Relaxed structures: Fm-3m NdSb(100) on Pm-3m PbTiO3(100)

4 cells of NdSb(100) on 5 of PbTiO3(100), with [01-1] along [012]; the film is strained by −2.7% and −2.7% in the plane and +0.5% along its normal. The learned potential PET-MAD placed the film on the substrate, for up to three pairs of terminations. DFT then relaxed up to 6 Å on each side of the interface, with the rest of the substrate held and the rest of the film rigid, and the same atoms of each slab alone.

The interface (16 Nd, 75 O, 25 Pb, 16 Sb and 25 Ti atoms), relaxed in r2SCAN+rVV10:
157
Lattice="3.9296 7.8592 0 -7.8592 3.9296 0 0 0 44.8" pbc="T T F"
O -2.101 1.958 7.106
Pb -7.421 3.977 7.12
Pb -3.491 3.977 7.12
Pb 0.438 3.977 7.12
O -6.03 5.888 7.106
O -2.101 5.888 7.106
O 1.829 5.888 7.106
Pb -3.491 7.907 7.12
Pb 0.438 7.907 7.12
O -2.101 9.817 7.106
O -0.039 1.934 9.027
Ti -1.837 1.986 8.98
O -6.017 3.921 8.989
O -2.087 3.921 8.989
O 1.842 3.921 8.989
Ti -5.766 5.916 8.98
O -3.969 5.864 9.027
Ti -1.837 5.916 8.98
O -0.039 5.864 9.027
Ti 2.093 5.916 8.98
O -2.087 7.851 8.989
O 1.842 7.851 8.989
O -3.969 9.793 9.027
Ti -1.837 9.846 8.98
O -0.039 9.793 9.027
O -2.051 1.951 11.002
Pb -7.649 3.962 11.035
Pb -3.72 3.962 11.035
Pb 0.21 3.962 11.035
O -5.981 5.88 11.002
O -2.051 5.88 11.002
O 1.879 5.88 11.002
Pb -3.72 7.891 11.035
Pb 0.21 7.891 11.035
O -2.051 9.81 11.002
O -3.93 1.965 12.963
Ti -1.965 1.965 12.963
O 0 1.965 12.963
O -5.894 3.93 12.963
O -1.965 3.93 12.963
O 1.965 3.93 12.963
Ti -5.894 5.894 12.963
O -3.93 5.894 12.963
Ti -1.965 5.894 12.963
O 0 5.894 12.963
Ti 1.965 5.894 12.963
O -1.965 7.859 12.963
O 1.965 7.859 12.963
O -3.93 9.824 12.963
Ti -1.965 9.824 12.963
Pb 0 0 14.928
O -1.965 1.965 14.928
Pb -3.93 3.93 14.928
Pb 0 3.93 14.928
O -5.894 5.894 14.928
O -1.965 5.894 14.928
O 1.965 5.894 14.928
Pb -3.93 7.859 14.928
Pb 0 7.859 14.928
O -1.965 9.824 14.928
O -3.93 1.965 16.893
Ti -1.965 1.965 16.893
O 0 1.965 16.893
O -5.894 3.93 16.893
O -1.965 3.93 16.893
O 1.965 3.93 16.893
Ti -5.894 5.894 16.893
O -3.93 5.894 16.893
Ti -1.965 5.894 16.893
O 0 5.894 16.893
Ti 1.965 5.894 16.893
O -1.965 7.859 16.893
O 1.965 7.859 16.893
O -3.93 9.824 16.893
Ti -1.965 9.824 16.893
Pb 0 0 18.857
O -1.965 1.965 18.857
Pb -3.93 3.93 18.857
Pb 0 3.93 18.857
O -5.894 5.894 18.857
O -1.965 5.894 18.857
O 1.965 5.894 18.857
Pb -3.93 7.859 18.857
Pb 0 7.859 18.857
O -1.965 9.824 18.857
Ti -2.026 5.959 20.747
O 0.023 1.925 20.831
Ti -2.017 2.021 20.808
O -5.841 3.908 20.834
O -1.918 3.885 20.817
O 0.041 5.82 20.821
Ti -5.952 5.934 20.797
O -3.91 5.856 20.826
Ti 1.921 5.958 20.8
O -5.841 7.815 20.811
O -1.916 7.833 20.819
O 2.005 7.811 20.84
O 0.036 9.769 20.799
Ti -1.998 9.883 20.808
O -3.884 9.753 20.852
Pb -0.075 4.035 22.732
O -1.91 5.829 22.677
Pb -4.04 7.979 22.742
O 2.011 5.715 22.842
O -1.802 9.789 22.831
O -1.955 1.885 22.87
Pb -4.116 4.025 22.897
O -5.883 5.912 22.875
Pb -0.051 8.024 22.876
Pb -0.115 0.147 22.957
Ti -2.033 5.982 24.455
O -1.914 3.971 24.631
O -3.879 5.869 24.607
O -0.016 5.854 24.603
O -1.874 7.807 24.591
Ti 1.786 5.942 24.732
Ti -2.12 9.794 24.735
Ti -1.981 2.183 24.781
O -5.952 3.805 24.84
Ti -5.873 5.974 24.793
O 2.126 7.76 24.829
O -3.922 9.785 24.777
O 0.073 1.766 24.88
O -3.781 1.941 25.204
O -5.905 7.784 25.24
Nd -0.033 0.02 26.7
Nd -0.014 9.812 27.632
Sb -1.029 2.893 27.714
Nd 1.96 3.938 27.703
Sb -4.967 4.959 27.67
Sb 1.017 6.832 27.728
Sb -2.913 8.878 27.684
Nd -1.968 5.88 28.004
Nd -0.992 2.889 30.934
Nd -4.963 4.894 30.923
Nd 1.013 6.868 30.941
Nd -2.957 8.87 30.929
Sb 1.956 3.914 30.968
Sb -1.976 5.88 31.025
Sb 3.921 7.845 30.955
Sb -0.01 9.811 30.95
Sb -0.992 2.932 34.154
Nd 1.956 3.912 34.167
Sb -4.921 4.897 34.154
Nd -1.973 5.877 34.167
Sb 0.973 6.861 34.154
Nd 3.921 7.841 34.167
Sb -2.956 8.826 34.154
Nd -0.008 9.806 34.167
Nd -0.991 2.937 37.358
Nd -4.92 4.902 37.358
Nd 0.974 6.866 37.358
Nd -2.955 8.831 37.358
Sb 1.955 3.92 37.522
Sb -1.975 5.885 37.522
Sb 3.919 7.85 37.522
Sb -0.01 9.814 37.522

The strained slab of Fm-3m NdSb(100) alone (16 Nd and 16 Sb atoms), relaxed in r2SCAN+rVV10:
32
Lattice="3.9296 7.8592 0 -7.8592 3.9296 0 0 0 23.04" pbc="T T F"
Sb -0.994 2.913 6.654
Sb -4.923 4.878 6.654
Sb 0.971 6.842 6.654
Sb -2.959 8.807 6.654
Nd -1.976 5.86 6.842
Nd -5.906 7.825 6.842
Nd -0.011 9.79 6.842
Nd -3.941 11.754 6.842
Nd -0.994 2.912 9.922
Nd -4.923 4.877 9.922
Nd 0.971 6.841 9.922
Nd -2.959 8.806 9.922
Sb -1.976 5.859 9.97
Sb -5.906 7.824 9.97
Sb -0.011 9.789 9.97
Sb -3.941 11.753 9.97
Sb -0.994 2.912 13.146
Sb -4.923 4.877 13.146
Sb 0.971 6.841 13.146
Sb -2.959 8.806 13.146
Nd -1.976 5.856 13.159
Nd -5.905 7.821 13.159
Nd -0.011 9.786 13.159
Nd -3.94 11.751 13.159
Nd -0.993 2.917 16.35
Nd -4.922 4.881 16.35
Nd 0.972 6.846 16.35
Nd -2.958 8.811 16.35
Sb -1.977 5.864 16.514
Sb -5.907 7.829 16.514
Sb -0.012 9.794 16.514
Sb -3.942 11.759 16.514

The interface (16 Nd, 75 O, 25 Pb, 16 Sb and 25 Ti atoms), relaxed in r2SCAN+rVV10:
157
Lattice="3.9296 7.8592 0 -7.8592 3.9296 0 0 0 44.8" pbc="T T F"
O -3.872 2.022 7.049
O 0.057 2.022 7.049
O -3.872 5.951 7.049
O 0.057 5.951 7.049
O -3.872 9.881 7.049
O -5.832 3.98 7.053
O -1.902 3.98 7.053
O -5.832 7.91 7.053
O -1.902 7.91 7.053
O 2.028 7.91 7.053
Ti -2.044 1.895 7.193
Ti -5.974 5.824 7.193
Ti -2.044 5.824 7.193
Ti 1.885 5.824 7.193
Ti -2.044 9.754 7.193
Pb -4.052 3.829 8.885
Pb -0.123 3.828 8.885
Pb -4.052 7.758 8.885
Pb -0.123 7.758 8.885
Pb 3.807 7.758 8.885
O -1.912 2.011 9.018
O -5.841 5.941 9.018
O -1.912 5.941 9.018
O 2.018 5.941 9.018
O -1.912 9.871 9.018
Ti -2.035 1.903 11.038
O -3.887 2.012 11.016
O 0.042 2.012 11.016
O -5.838 3.965 11.018
O -1.908 3.965 11.018
Ti -5.965 5.833 11.038
Ti -2.035 5.833 11.038
Ti 1.895 5.833 11.038
O -3.887 5.941 11.016
O 0.043 5.941 11.016
O -5.838 7.894 11.018
O -1.908 7.894 11.018
O 2.021 7.894 11.018
Ti -2.035 9.762 11.038
O -3.887 9.871 11.016
Pb 0 0 12.958
O -1.965 1.965 12.958
Pb -3.93 3.93 12.958
Pb 0 3.93 12.958
O -5.894 5.894 12.958
O -1.965 5.894 12.958
O 1.965 5.894 12.958
Pb -3.93 7.859 12.958
Pb 0 7.859 12.958
O -1.965 9.824 12.958
O -3.93 1.965 14.923
Ti -1.965 1.965 14.923
O 0 1.965 14.923
O -5.894 3.93 14.923
O -1.965 3.93 14.923
O 1.965 3.93 14.923
Ti -5.894 5.894 14.923
O -3.93 5.894 14.923
Ti -1.965 5.894 14.923
O 0 5.894 14.923
Ti 1.965 5.894 14.923
O -1.965 7.859 14.923
O 1.965 7.859 14.923
O -3.93 9.824 14.923
Ti -1.965 9.824 14.923
Pb 0 0 16.888
O -1.965 1.965 16.888
Pb -3.93 3.93 16.888
Pb 0 3.93 16.888
O -5.894 5.894 16.888
O -1.965 5.894 16.888
O 1.965 5.894 16.888
Pb -3.93 7.859 16.888
Pb 0 7.859 16.888
O -1.965 9.824 16.888
O -3.93 1.965 18.853
Ti -1.965 1.965 18.853
O 0 1.965 18.853
O -5.894 3.93 18.853
O -1.965 3.93 18.853
O 1.965 3.93 18.853
Ti -5.894 5.894 18.853
O -3.93 5.894 18.853
Ti -1.965 5.894 18.853
O 0 5.894 18.853
Ti 1.965 5.894 18.853
O -1.965 7.859 18.853
O 1.965 7.859 18.853
O -3.93 9.824 18.853
Ti -1.965 9.824 18.853
Pb -0.039 3.965 20.744
O -1.973 1.945 20.838
Pb -7.694 4.065 20.8
O -1.967 5.785 20.79
O -5.971 5.901 20.803
Pb -3.814 7.949 20.766
Pb 0.062 8.079 20.795
O -2.046 9.753 20.779
Pb -3.816 4.04 20.866
O 1.966 5.828 20.868
O -6.01 3.879 22.626
O -3.923 5.823 22.676
Ti 1.935 6.007 22.694
O -1.983 7.868 22.666
O -0.013 1.943 22.828
O -0.009 5.742 22.823
Ti -5.804 5.943 22.848
Ti -1.947 6.056 22.812
O 1.888 7.819 22.847
O 0 9.769 22.77
Ti -1.86 9.874 22.838
Ti -1.864 2.006 22.919
O -2.032 3.858 22.888
O -4.046 9.758 23.01
O -5.893 7.842 23.078
Pb 0.016 4.171 24.589
O -5.763 5.547 24.641
O -2.033 5.913 24.643
Pb -7.458 3.892 24.67
O -1.965 9.848 24.672
Pb 0.022 8.183 24.821
Pb -4.238 8.279 24.845
O -1.946 1.826 24.916
Pb -3.625 4.307 24.852
O 1.653 5.767 25.2
Nd -1.15 1.869 27.184
Nd 1.117 5.77 27.506
Sb -1.951 4.788 27.82
Sb -5.924 6.714 27.772
Sb -0.039 8.704 27.924
Sb -3.87 10.704 27.852
Nd -4.908 3.817 28.125
Nd -2.97 7.701 28.104
Sb -0.99 1.831 31.03
Sb 0.977 5.763 31.019
Nd -1.94 4.754 31.094
Nd -5.94 6.765 31.069
Nd 0.028 8.695 31.126
Nd -3.969 10.694 31.096
Sb -4.918 3.8 31.162
Sb -2.955 7.724 31.158
Nd -0.989 1.831 34.309
Nd -4.919 3.796 34.309
Sb -1.972 4.781 34.296
Nd 0.976 5.761 34.309
Sb -5.902 6.746 34.296
Nd -2.954 7.726 34.309
Sb -0.007 8.711 34.296
Sb -3.937 10.676 34.296
Nd -1.971 4.786 37.5
Nd -5.901 6.751 37.5
Nd -0.006 8.716 37.5
Nd -3.936 10.68 37.5
Sb -0.991 1.84 37.663
Sb -4.92 3.804 37.663
Sb 0.974 5.769 37.663
Sb -2.956 7.734 37.663
